Relaxed structures from a DFT study of an O vacancy in amorphous In-Ga oxide (In:Ga = 1:2)

They can include metastable forms and reference structures, such as a clean host or a free molecule. Learned potentials proposed many of the starting structures, and made any amorphous part.

A periodic cell (Ga48In24O107, charge +2), relaxed in r2SCAN:
179
Lattice="13.1128 0 0 0 13.1128 0 0 0 13.1128" pbc="T T T"
Ga 2.112 7.044 0.24
In 7.013 5.191 0.3
In 11.554 10.599 0.265
O 12.324 12.499 0.274
O 1.956 11.104 0.438
O 7.944 3.245 0.519
O 10.584 4.091 0.45
O 3.463 5.876 0.584
O 11.3 7.088 0.582
In 12.552 3.669 0.777
Ga 4.879 2.389 0.896
O 7.729 8.924 0.928
Ga 0.953 12.693 0.863
O 6.052 0.904 1.027
O 3.118 3.062 1.026
In 9.293 7.525 1.079
O 4.754 8.858 1.095
In 10.919 0.744 1.162
In 3.955 10.866 1.389
O 10.191 9.729 1.493
O 1.186 7.774 1.63
O 12.745 1.788 1.669
Ga 9.247 3.745 1.745
In 8.381 10.926 1.731
Ga 12.631 6.95 1.836
O 8.415 5.405 2.004
O 5.784 5.97 2.095
O 12.905 5.159 2.15
O 9.737 12.558 2.297
In 3.772 4.769 2.388
O 6.117 11.278 2.392
O 3.845 12.837 2.362
O 10.001 2.27 2.46
Ga 4.961 7.655 2.508
O 5.124 3.147 2.645
O 12.645 10.439 2.603
Ga 5.643 13.087 2.583
O 0.945 12.822 2.696
O 9.935 7.699 3.061
In 1.224 9.225 3.095
Ga 11.039 9.246 3.116
O 3.433 6.885 3.239
O 2.964 10.3 3.176
Ga 0.144 1.334 3.446
Ga 6.979 5.294 3.41
O 12.458 7.981 3.433
Ga 0.569 4.513 3.63
O 2.289 3.953 3.657
O 5.929 8.539 3.832
O 8.198 10.218 3.757
O 7.399 3.559 3.906
In 2.598 12.302 3.917
In 9.88 0.864 3.994
Ga 6.367 10.327 3.992
Ga 12.452 11.626 4.042
O 11.887 0.249 4.137
O 6.141 0.754 4.14
O 12.686 3.044 4.118
Ga 5.83 2.575 4.352
O 7.828 6.514 4.495
Ga 9.635 6.649 4.515
O 10.932 10.513 4.543
O 1.646 1.237 4.712
O 10.084 4.863 4.788
O 5.533 5.574 4.831
O 0.284 5.708 4.917
Ga 3.026 7.279 5.002
Ga 9.221 11.044 5.005
O 8.624 12.76 5.032
Ga 2.577 2.774 5.085
O 1.546 8.416 5.114
O 0.797 11.456 5.241
Ga 11.373 3.6 5.289
Ga 6.312 7.287 5.304
O 4.343 3.137 5.433
In 12.607 7.496 5.546
O 6.006 11.431 5.452
O 10.117 2.265 5.568
In 8.478 3.51 5.675
O 10.51 7.622 5.82
O 3.335 12.59 5.829
Ga 7.031 0.147 5.856
O 4.573 7.77 5.891
Ga 4.375 4.944 6.128
O 2.731 5.803 6.062
O 6.785 2.077 6.167
O 1.779 3.475 6.621
Ga 0.948 5.126 6.564
Ga 4.558 11.445 6.626
In 1.422 13.096 6.627
In 1.334 9.863 6.747
O 9.065 10.244 6.678
O 12.285 4.106 6.772
O 7.321 7.713 6.815
O 12.424 9.165 6.862
O 3.415 10.015 6.901
Ga 10.587 9.125 7.018
O 7.719 4.595 7.192
O 13.037 1.222 7.431
O 0.055 6.494 7.433
O 10.61 12.621 7.403
Ga 4.492 8.63 7.481
O 7.55 12.669 7.57
Ga 7.699 9.278 7.725
O 4.939 4.814 7.841
O 5.9 9.775 7.855
O 2.507 1.302 8.03
In 6.257 3.225 8.041
In 8.508 6.294 7.962
Ga 1.107 2.51 8.053
O 1.176 11.551 8.176
Ga 9.184 11.793 8.214
Ga 11.426 0.847 8.267
O 9.483 8.124 8.283
O 4.737 12.183 8.303
Ga 11.736 4.175 8.501
O 1.574 8.814 8.62
O 10.047 4.964 8.725
O 4.409 7.385 8.748
O 7.968 2.276 8.767
O 10.793 10.309 8.797
Ga 3.876 0.555 8.941
O 10.902 2.504 8.862
Ga 0.256 7.581 8.867
O 0.371 3.807 9.129
O 8.111 10.408 9.162
O 5.287 1.66 9.337
Ga 9.292 3.33 9.284
In 7.178 0.472 9.429
In 12.52 11.217 9.409
Ga 5.354 5.842 9.456
O 7.169 6.628 9.593
Ga 2.365 11.095 9.608
Ga 10.272 8.834 9.812
In 5.575 10.586 9.777
O 9.075 12.743 9.94
O 11.915 0.018 9.953
O 11.948 8.107 9.98
O 3.656 9.905 10.042
O 6.016 4.116 10.101
O 1.147 6.645 10.205
In 2.964 7.833 10.176
O 3.031 12.73 10.317
O 0.939 10.805 10.761
O 6.426 12.168 10.769
O 4.181 6.183 10.886
In 0.836 4.697 10.992
Ga 5.537 2.638 11.068
O 9.199 3.566 11.103
O 11.729 5.319 11.079
Ga 10.487 12.938 11.113
Ga 7.749 7.347 11.18
O 9.164 8.612 11.229
In 8.3 10.724 11.295
O 2.774 3.786 11.354
O 6.541 9.369 11.355
O 7.02 1.464 11.559
O 10.419 11.159 11.686
In 12.389 7.23 11.842
Ga 10.184 4.91 11.94
O 4.324 1.608 12.106
Ga 3.452 13.04 12.075
Ga 8.553 2.245 12.233
Ga 3.966 4.943 12.169
O 2.465 8.43 12.179
O 0.452 3.047 12.279
Ga 1.344 9.885 12.312
O 9.993 1.075 12.405
O 8.849 6.153 12.369
O 6.417 6.944 12.45
Ga 2.202 2.517 12.648
Ga 6.356 12.886 12.581
O 12.814 9.168 12.655
O 5.42 3.879 12.78
O 0.714 5.979 12.78
O 4.685 11.903 12.8
O 1.966 0.661 12.872
Ga 6.187 8.692 13.049
O 7.803 11.811 13.043

A periodic cell (Ga48In24O107, charge +2), relaxed in HSE06:
179
Lattice="13.1128 0 0 0 13.1128 0 0 0 13.1128" pbc="T T T"
Ga 2.115 7.067 0.227
In 11.518 10.592 0.209
In 6.997 5.192 0.319
O 12.304 12.47 0.297
O 1.953 11.11 0.417
O 7.936 3.258 0.503
O 10.576 4.082 0.483
O 3.446 5.877 0.582
O 11.296 7.101 0.616
In 12.522 3.627 0.807
Ga 4.883 2.407 0.894
O 7.765 8.916 0.916
Ga 0.942 12.685 0.853
O 6.032 0.908 1.02
O 3.125 3.064 1.029
In 9.293 7.503 1.119
O 4.787 8.873 1.096
In 10.885 0.714 1.164
In 3.951 10.875 1.377
O 10.215 9.754 1.502
O 1.191 7.796 1.62
O 12.683 1.762 1.68
In 8.385 10.919 1.733
Ga 9.222 3.731 1.751
Ga 12.656 6.941 1.833
O 8.404 5.4 2.004
O 12.964 5.15 2.112
O 5.787 5.984 2.097
O 9.703 12.561 2.301
In 3.761 4.774 2.378
O 6.113 11.289 2.394
O 3.85 12.825 2.369
O 9.95 2.244 2.455
Ga 4.967 7.668 2.51
O 5.124 3.171 2.639
Ga 5.639 13.093 2.58
O 12.676 10.435 2.677
O 0.971 12.863 2.677
O 9.935 7.723 3.079
In 1.234 9.217 3.105
Ga 11.066 9.254 3.112
O 3.45 6.889 3.244
O 2.952 10.313 3.151
Ga 0.13 1.321 3.448
Ga 6.971 5.314 3.422
O 12.463 7.962 3.423
Ga 0.574 4.513 3.623
O 2.292 3.958 3.655
O 5.918 8.553 3.842
O 8.176 10.238 3.754
O 7.385 3.58 3.914
In 2.582 12.302 3.899
In 9.882 0.851 3.993
Ga 6.351 10.342 3.99
O 11.883 0.231 4.139
O 6.142 0.766 4.133
O 12.672 3.052 4.09
Ga 12.435 11.603 4.11
Ga 5.824 2.585 4.344
O 7.832 6.539 4.488
Ga 9.639 6.664 4.528
O 10.905 10.513 4.54
O 1.629 1.253 4.724
O 10.078 4.873 4.784
O 5.548 5.593 4.845
O 0.284 5.706 4.907
Ga 3.052 7.287 5.007
Ga 9.202 11.035 5.01
O 8.632 12.762 5.048
Ga 2.57 2.784 5.086
O 1.573 8.42 5.106
Ga 11.369 3.61 5.272
Ga 6.323 7.304 5.314
O 0.803 11.472 5.264
O 4.339 3.146 5.421
O 10.109 2.278 5.537
In 12.617 7.496 5.531
O 5.991 11.436 5.459
In 8.476 3.513 5.66
Ga 7.032 0.162 5.848
O 10.527 7.613 5.833
O 3.315 12.588 5.805
O 4.588 7.783 5.907
O 2.745 5.801 6.045
Ga 4.384 4.946 6.123
O 6.785 2.086 6.163
O 1.777 3.485 6.628
Ga 0.958 5.138 6.55
Ga 4.532 11.462 6.614
In 1.422 13.102 6.623
O 9.078 10.238 6.681
O 12.284 4.114 6.754
O 7.327 7.714 6.83
O 12.439 9.197 6.759
In 1.348 9.849 6.757
O 3.433 10.008 6.921
Ga 10.614 9.135 7.016
O 7.766 4.575 7.205
O 13.044 1.212 7.449
O 0.079 6.514 7.407
O 10.646 12.58 7.433
Ga 4.533 8.637 7.502
O 7.545 12.691 7.565
O 4.971 4.82 7.826
Ga 7.74 9.271 7.757
O 5.943 9.748 7.942
O 2.503 1.302 8.03
In 6.265 3.232 8.04
In 8.514 6.288 7.964
Ga 1.107 2.513 8.055
O 1.189 11.554 8.168
Ga 9.165 11.828 8.202
Ga 11.432 0.835 8.276
O 9.482 8.117 8.274
O 4.725 12.181 8.292
Ga 11.727 4.145 8.475
O 1.532 8.826 8.637
O 10.059 4.957 8.743
O 4.401 7.373 8.746
O 7.941 2.293 8.802
O 10.877 2.49 8.82
O 10.89 10.231 8.785
Ga 3.872 0.552 8.935
Ga 0.271 7.539 8.886
O 0.341 3.781 9.144
O 8.208 10.425 9.166
O 5.283 1.652 9.327
Ga 9.289 3.328 9.284
In 7.168 0.478 9.424
In 12.536 11.245 9.38
Ga 5.355 5.84 9.46
O 7.19 6.589 9.604
Ga 2.353 11.094 9.61
Ga 10.292 8.804 9.8
In 5.534 10.601 9.809
O 9.085 12.82 9.894
O 11.909 0.014 9.964
O 11.933 7.997 9.987
O 3.636 9.896 10.028
O 5.98 4.105 10.097
O 1.217 6.582 10.145
In 2.968 7.82 10.171
O 3.044 12.72 10.314
O 0.924 10.824 10.755
O 6.44 12.168 10.757
O 4.209 6.2 10.903
In 0.816 4.699 11.002
Ga 5.522 2.626 11.058
O 9.218 3.534 11.106
O 11.734 5.301 11.134
Ga 10.459 12.944 11.098
Ga 7.807 7.269 11.19
O 9.158 8.586 11.201
In 8.277 10.692 11.296
O 2.756 3.805 11.366
O 6.515 9.417 11.371
O 6.998 1.458 11.569
O 10.369 11.168 11.669
In 12.342 7.221 11.875
Ga 10.188 4.869 11.961
O 4.298 1.629 12.096
Ga 3.437 13.06 12.072
Ga 8.535 2.233 12.232
Ga 3.959 4.95 12.166
O 2.453 8.445 12.159
O 0.459 3.078 12.32
Ga 1.328 9.892 12.298
O 9.971 1.059 12.413
O 8.87 6.123 12.384
O 6.462 6.95 12.453
O 12.791 9.18 12.623
Ga 6.354 12.875 12.581
Ga 2.204 2.529 12.655
O 0.716 6.038 12.746
O 5.414 3.893 12.785
O 4.672 11.926 12.794
O 1.948 0.671 12.864
Ga 6.215 8.695 13.043
O 7.787 11.788 13.044

A periodic cell (Ga48In24O107, charge +2), relaxed in r2SCAN:
179
Lattice="13.1128 0 0 0 13.1128 0 0 0 13.1128" pbc="T T T"
Ga 6.225 8.633 0.037
O 12.336 12.571 0.212
In 6.991 5.14 0.35
Ga 2.051 6.973 0.302
In 11.655 10.615 0.357
O 1.967 11.076 0.363
O 7.984 3.254 0.543
O 10.604 4.143 0.486
O 3.409 5.782 0.599
O 11.32 7.152 0.573
Ga 1.022 12.703 0.64
In 12.626 3.845 0.675
Ga 4.817 2.271 0.877
O 3.06 2.916 0.911
O 6.05 0.846 1.021
In 9.302 7.535 1.044
O 7.738 8.911 1.02
O 4.734 8.822 1.102
In 10.97 0.814 1.24
In 3.96 10.873 1.277
O 10.194 9.738 1.49
O 12.72 1.977 1.619
O 1.135 7.743 1.667
In 8.409 10.957 1.736
Ga 9.276 3.788 1.786
Ga 12.552 7.006 1.914
O 8.368 5.411 2.068
O 5.715 5.899 2.149
O 12.805 5.217 2.209
O 3.857 12.834 2.224
O 9.727 12.591 2.313
In 3.769 4.697 2.383
O 6.096 11.254 2.358
O 9.948 2.292 2.531
Ga 4.887 7.606 2.516
O 12.604 10.512 2.548
O 1.011 13.011 2.452
O 5.03 3.019 2.637
Ga 5.635 13.061 2.618
O 9.957 7.64 3.024
In 1.189 9.274 3.064
Ga 10.937 9.26 3.15
O 2.931 10.326 3.063
Ga 0.158 1.406 3.328
O 3.386 6.885 3.3
Ga 6.943 5.37 3.502
O 12.433 8.09 3.469
O 2.249 3.938 3.591
Ga 0.541 4.557 3.641
O 8.2 10.198 3.732
In 2.513 12.338 3.719
O 5.946 8.442 3.774
Ga 6.354 10.224 3.901
O 11.86 0.314 3.957
In 9.788 0.852 4.035
O 7.272 3.616 3.977
Ga 12.295 11.654 4.005
O 12.716 3.065 4.148
O 5.968 0.683 4.245
Ga 5.786 2.525 4.368
Ga 9.615 6.616 4.488
O 10.817 10.571 4.518
O 7.808 6.554 4.62
O 1.648 1.248 4.651
O 10.055 4.826 4.716
O 0.462 5.822 4.893
Ga 2.566 2.794 5.032
O 5.47 5.746 4.965
Ga 9.086 11.084 5.048
Ga 3.083 7.362 5.072
O 1.595 8.516 5.112
O 0.659 11.495 5.118
O 8.453 12.792 5.07
Ga 11.35 3.574 5.263
O 4.325 3.193 5.405
Ga 6.271 7.417 5.399
In 12.612 7.505 5.547
O 6.01 11.079 5.47
O 10.093 2.263 5.595
In 8.459 3.53 5.688
O 3.104 12.304 5.662
O 10.511 7.607 5.751
O 4.541 8.166 5.939
Ga 6.907 0.171 6.149
O 6.813 2.111 6.207
Ga 4.376 4.944 6.211
O 2.802 5.922 6.191
Ga 4.525 11.473 6.449
In 1.344 0.007 6.526
O 1.817 3.533 6.572
Ga 1.01 5.203 6.575
In 1.272 9.967 6.624
O 12.285 4.233 6.677
O 9.072 10.236 6.697
O 12.397 9.19 6.785
O 7.236 7.899 6.934
Ga 10.568 9.08 6.975
O 7.707 4.688 7.173
O 5.205 12.967 7.277
O 13.083 1.312 7.418
O 0.097 6.562 7.445
O 3.404 10.29 7.423
O 10.772 12.664 7.438
Ga 4.545 8.762 7.673
O 7.78 12.564 7.677
Ga 7.594 9.513 7.779
O 4.936 4.743 7.92
O 2.562 1.278 7.952
Ga 1.211 2.543 8.017
In 8.515 6.372 7.966
O 1.094 11.591 8.048
In 6.359 3.238 8.076
O 5.859 9.965 8.237
Ga 11.527 0.891 8.345
O 9.693 8.028 8.275
Ga 9.425 11.759 8.313
Ga 11.774 4.227 8.413
Ga 4.122 0.586 8.577
O 1.557 8.944 8.568
O 8.102 2.286 8.728
O 10.076 4.979 8.687
O 4.428 7.334 8.749
O 10.904 10.36 8.8
O 11.016 2.56 8.896
Ga 0.261 7.676 8.872
O 0.443 3.89 9.021
O 8.412 10.278 9.248
Ga 2.419 10.728 9.234
O 5.431 1.643 9.319
Ga 9.389 3.355 9.313
In 7.367 0.474 9.449
In 12.61 11.276 9.439
Ga 5.424 5.8 9.486
O 7.201 6.628 9.633
Ga 10.263 8.901 9.796
O 3.591 12.387 9.861
O 12.016 0.067 10.031
O 11.988 8.192 10.007
O 9.23 12.738 10.014
O 6.133 4.097 10.142
O 1.157 6.668 10.178
O 3.602 9.696 10.225
In 3.024 7.66 10.266
In 5.411 10.558 10.254
O 1.137 10.87 10.649
O 6.565 12.147 10.739
In 0.822 4.691 10.929
O 4.252 6.081 10.93
Ga 5.62 2.594 11.052
O 9.248 3.567 11.126
O 11.737 5.354 11.094
Ga 7.791 7.331 11.226
Ga 10.618 12.936 11.232
O 2.766 3.734 11.282
O 9.229 8.57 11.278
In 8.391 10.723 11.339
O 6.615 9.339 11.481
O 7.112 1.446 11.563
Ga 3.533 12.963 11.676
In 12.399 7.27 11.846
O 10.482 11.152 11.777
O 4.418 1.483 11.983
Ga 10.199 4.927 11.963
O 0.417 3.017 12.184
Ga 3.943 4.83 12.194
O 2.436 8.321 12.225
Ga 1.425 9.873 12.182
Ga 8.619 2.249 12.272
O 1.984 0.544 12.449
O 8.856 6.139 12.414
O 10.05 1.094 12.474
Ga 2.154 2.423 12.507
O 6.442 6.907 12.502
O 12.877 9.223 12.595
O 4.693 11.81 12.579
Ga 6.38 12.893 12.557
O 5.406 3.793 12.805
O 0.685 5.887 12.775
O 7.803 11.803 13.054

A periodic cell (Ga48In24O107, charge +2), relaxed in r2SCAN:
179
Lattice="13.1128 0 0 0 13.1128 0 0 0 13.1128" pbc="T T T"
Ga 6.245 8.641 0.046
O 12.343 12.596 0.198
Ga 2.023 6.963 0.323
O 2.001 11.1 0.334
In 6.986 5.13 0.352
O 7.977 3.231 0.514
O 10.587 4.158 0.453
O 11.327 7.167 0.499
In 11.693 10.614 0.49
O 3.387 5.772 0.599
Ga 1.029 12.709 0.623
In 12.615 3.925 0.658
Ga 4.824 2.248 0.874
O 3.069 2.905 0.906
In 9.331 7.568 0.943
O 6.086 0.84 1.026
O 7.777 8.934 0.998
O 4.765 8.842 1.116
In 10.999 0.849 1.232
In 3.976 10.877 1.267
O 12.704 2.063 1.619
O 10.231 9.708 1.637
Ga 9.263 3.774 1.749
O 1.103 7.721 1.69
In 8.451 10.973 1.734
Ga 12.467 7.081 1.926
O 8.319 5.349 2.08
O 12.721 5.28 2.221
O 5.697 5.895 2.16
O 3.931 12.805 2.229
O 9.741 12.612 2.298
O 1.14 0.068 2.387
In 3.767 4.687 2.376
O 12.828 10.719 2.428
O 6.223 11.264 2.396
O 9.952 2.31 2.527
Ga 4.894 7.612 2.525
O 5.033 3.009 2.635
Ga 5.7 13.053 2.63
O 10.003 7.41 2.917
In 1.196 9.321 3.008
O 2.963 10.337 3.054
Ga 0.181 1.456 3.302
O 3.384 6.909 3.295
O 12.392 8.243 3.429
Ga 10.673 9.107 3.379
Ga 6.927 5.351 3.511
O 2.217 3.975 3.576
Ga 0.504 4.598 3.615
In 2.524 12.357 3.691
O 5.97 8.439 3.778
O 8.303 10.13 3.763
O 11.889 0.331 3.887
Ga 6.436 10.202 3.917
Ga 12.32 11.661 3.934
In 9.814 0.866 4.021
O 7.258 3.61 4.027
O 12.717 3.095 4.164
O 5.969 0.68 4.268
Ga 5.77 2.52 4.38
Ga 9.597 6.569 4.484
O 10.846 10.627 4.503
O 7.799 6.55 4.623
O 1.646 1.273 4.666
O 10.058 4.844 4.877
O 0.394 5.841 4.889
Ga 2.543 2.83 5.024
O 5.459 5.758 4.981
Ga 3.082 7.387 5.06
O 1.591 8.544 5.077
Ga 9.119 11.136 5.058
O 0.668 11.53 5.091
O 8.449 12.819 5.054
Ga 11.367 3.563 5.312
O 4.306 3.213 5.391
Ga 6.266 7.419 5.41
O 10.499 7.904 5.441
In 12.643 7.586 5.493
O 6.064 11.034 5.498
O 10.099 2.255 5.6
O 3.12 12.298 5.636
In 8.451 3.51 5.734
O 4.538 8.181 5.944
Ga 6.912 0.176 6.168
O 6.8 2.104 6.235
Ga 4.347 4.957 6.216
O 2.773 5.944 6.169
Ga 4.542 11.468 6.421
In 1.358 0.024 6.51
O 1.816 3.567 6.574
Ga 0.971 5.225 6.565
In 1.292 10.006 6.592
O 12.3 4.219 6.723
O 9.079 10.274 6.696
O 12.414 9.227 6.772
O 7.25 7.932 6.928
Ga 10.585 9.129 6.94
O 7.672 4.693 7.191
O 5.213 12.961 7.26
O 13.095 1.315 7.434
O 0.063 6.607 7.408
O 3.404 10.305 7.406
O 10.754 12.696 7.44
Ga 4.522 8.769 7.684
Ga 7.546 9.585 7.727
O 7.781 12.525 7.691
O 2.583 1.293 7.933
O 4.9 4.73 7.925
Ga 1.224 2.557 8.01
In 8.489 6.378 7.979
O 1.098 11.606 8.039
In 6.341 3.23 8.089
O 9.838 7.93 8.175
O 5.83 9.982 8.253
Ga 9.446 11.743 8.318
Ga 11.55 0.882 8.373
Ga 11.776 4.227 8.46
O 1.564 8.958 8.536
Ga 4.131 0.578 8.567
O 8.108 2.264 8.709
O 10.058 4.959 8.669
O 4.408 7.331 8.748
Ga 0.254 7.707 8.841
O 10.899 10.36 8.767
O 11.03 2.55 8.932
O 0.458 3.896 9.03
O 8.444 10.179 9.23
Ga 2.424 10.73 9.22
O 5.44 1.625 9.324
Ga 9.387 3.337 9.302
In 12.621 11.232 9.433
In 7.39 0.458 9.46
Ga 5.399 5.789 9.48
O 7.175 6.628 9.629
Ga 10.231 8.871 9.726
O 3.598 12.383 9.854
O 12.011 0.015 10.043
O 12.004 8.261 9.989
O 6.127 4.088 10.138
O 9.234 12.649 10.055
O 1.134 6.691 10.167
O 3.598 9.685 10.217
In 3.014 7.656 10.28
In 5.4 10.553 10.287
O 1.148 10.855 10.639
O 6.58 12.128 10.733
In 0.833 4.697 10.924
O 4.237 6.067 10.93
O 11.731 5.375 11.05
Ga 5.636 2.583 11.057
O 9.242 3.572 11.108
Ga 7.756 7.345 11.216
O 9.243 8.528 11.243
O 2.765 3.715 11.286
In 8.416 10.715 11.328
Ga 10.643 12.878 11.281
O 7.138 1.434 11.541
O 6.635 9.313 11.472
Ga 3.54 12.961 11.672
In 12.421 7.3 11.803
Ga 10.194 4.943 11.928
O 10.48 11.12 11.888
O 4.474 1.447 12.003
O 0.399 3.036 12.186
Ga 3.934 4.816 12.2
O 2.424 8.311 12.242
Ga 1.425 9.878 12.186
Ga 8.642 2.241 12.253
O 1.988 0.554 12.417
O 8.834 6.132 12.399
O 10.067 1.089 12.464
Ga 2.12 2.427 12.523
O 6.433 6.91 12.52
O 12.883 9.242 12.619
O 4.708 11.79 12.559
Ga 6.394 12.892 12.552
O 5.404 3.788 12.804
O 0.672 5.875 12.763
O 7.802 11.785 13.047

A periodic cell (Ga48In24O107, charge +2), relaxed in HSE06:
179
Lattice="13.1128 0 0 0 13.1128 0 0 0 13.1128" pbc="T T T"
Ga 6.25 8.649 0.031
O 12.327 12.553 0.237
Ga 2.082 7.03 0.277
In 11.65 10.61 0.343
O 1.961 11.099 0.342
In 6.99 5.155 0.364
O 7.978 3.27 0.526
O 10.602 4.151 0.522
O 3.41 5.81 0.592
O 11.327 7.171 0.6
Ga 1.015 12.722 0.64
In 12.591 3.762 0.698
Ga 4.843 2.318 0.88
O 3.088 2.947 0.909
O 6.02 0.857 1.003
O 7.771 8.913 1.001
In 9.309 7.525 1.071
O 4.764 8.845 1.102
In 10.926 0.776 1.237
In 3.948 10.891 1.267
O 10.213 9.752 1.494
O 12.658 1.925 1.633
O 1.155 7.781 1.645
In 8.416 10.949 1.725
Ga 9.252 3.774 1.789
Ga 12.603 6.99 1.889
O 12.92 5.203 2.132
O 8.359 5.404 2.069
O 5.718 5.917 2.145
O 3.854 12.826 2.241
O 6.089 11.27 2.345
O 9.7 12.587 2.318
In 3.757 4.716 2.365
O 9.9 2.265 2.519
Ga 4.897 7.622 2.513
O 1.018 13.031 2.453
O 5.041 3.065 2.632
O 12.614 10.498 2.588
Ga 5.628 13.072 2.608
O 9.941 7.663 3.039
O 2.91 10.341 3.038
In 1.19 9.27 3.069
Ga 10.962 9.257 3.138
Ga 0.131 1.389 3.343
O 3.399 6.901 3.295
O 12.438 8.056 3.448
Ga 6.927 5.379 3.506
O 2.263 3.952 3.596
Ga 0.553 4.553 3.624
O 8.182 10.222 3.717
In 2.5 12.336 3.71
O 5.939 8.458 3.781
Ga 6.342 10.242 3.884
O 11.845 0.294 3.975
In 9.782 0.847 4.034
O 7.264 3.632 3.988
Ga 12.288 11.638 4.038
O 12.693 3.08 4.111
O 5.99 0.711 4.218
Ga 5.781 2.539 4.358
Ga 9.61 6.618 4.488
O 10.801 10.563 4.508
O 7.805 6.561 4.608
O 1.622 1.272 4.661
O 10.053 4.829 4.704
O 0.431 5.808 4.878
Ga 2.561 2.805 5.037
O 5.478 5.754 4.962
Ga 9.075 11.078 5.04
Ga 3.094 7.373 5.065
O 1.602 8.524 5.101
O 0.663 11.511 5.132
O 8.467 12.794 5.085
Ga 11.349 3.589 5.254
O 4.322 3.196 5.4
Ga 6.277 7.423 5.399
O 5.988 11.099 5.442
In 12.612 7.506 5.529
O 10.091 2.276 5.568
O 3.104 12.346 5.639
In 8.461 3.53 5.671
O 10.517 7.576 5.76
O 4.547 8.156 5.946
Ga 6.918 0.187 6.159
O 6.821 2.119 6.211
Ga 4.38 4.948 6.198
O 2.804 5.915 6.155
Ga 4.512 11.495 6.419
In 1.356 0.028 6.524
O 1.807 3.544 6.577
Ga 1.011 5.214 6.553
In 1.249 9.974 6.612
O 12.279 4.234 6.676
O 12.373 9.221 6.701
O 9.076 10.232 6.69
O 7.258 7.876 6.932
Ga 10.562 9.071 6.949
O 7.774 4.659 7.196
O 5.206 12.965 7.27
O 13.098 1.308 7.448
O 0.123 6.588 7.41
O 3.411 10.301 7.392
O 10.813 12.626 7.499
Ga 4.543 8.774 7.67
O 7.798 12.602 7.681
Ga 7.625 9.478 7.789
O 2.573 1.299 7.945
O 4.983 4.76 7.89
Ga 1.217 2.555 8.028
In 8.534 6.361 7.974
O 1.104 11.609 8.025
In 6.375 3.239 8.073
O 5.886 9.937 8.228
O 9.671 8.047 8.264
Ga 9.418 11.76 8.328
Ga 11.541 0.891 8.368
Ga 11.777 4.204 8.409
O 1.523 8.985 8.527
Ga 4.124 0.588 8.569
O 10.102 4.985 8.723
O 4.442 7.337 8.74
O 8.089 2.297 8.78
O 10.936 10.333 8.836
O 10.995 2.553 8.875
Ga 0.319 7.647 8.873
O 0.425 3.874 9.05
O 8.409 10.311 9.237
Ga 2.419 10.73 9.207
O 5.438 1.64 9.301
Ga 9.39 3.365 9.323
In 12.621 11.315 9.397
In 7.364 0.473 9.456
Ga 5.441 5.804 9.473
O 7.231 6.607 9.64
Ga 10.317 8.861 9.786
O 3.575 12.406 9.853
O 12.008 8.094 9.993
O 9.223 12.746 10.019
O 12.012 0.069 10.058
O 6.11 4.09 10.126
O 1.273 6.632 10.094
O 3.631 9.698 10.155
In 5.439 10.55 10.217
In 3.081 7.664 10.283
O 1.135 10.871 10.614
O 6.546 12.153 10.732
In 0.832 4.723 10.943
O 4.318 6.114 10.946
Ga 5.605 2.589 11.028
O 9.267 3.558 11.139
O 11.753 5.347 11.151
Ga 7.831 7.304 11.23
O 9.24 8.564 11.238
Ga 10.601 12.932 11.237
O 2.774 3.789 11.28
In 8.396 10.71 11.329
O 6.619 9.364 11.481
O 7.085 1.444 11.573
Ga 3.521 12.986 11.662
O 10.45 11.166 11.807
O 4.35 1.541 11.943
In 12.367 7.279 11.872
Ga 10.208 4.912 11.988
O 0.471 3.066 12.224
Ga 3.962 4.86 12.191
O 2.468 8.381 12.204
Ga 1.416 9.902 12.159
Ga 8.598 2.247 12.266
O 8.887 6.143 12.43
O 1.979 0.568 12.456
O 10.03 1.092 12.477
Ga 2.213 2.445 12.491
O 6.49 6.923 12.512
O 12.868 9.245 12.558
O 4.676 11.852 12.586
Ga 6.375 12.875 12.558
O 0.72 5.999 12.711
O 5.417 3.821 12.805
O 7.791 11.782 13.047
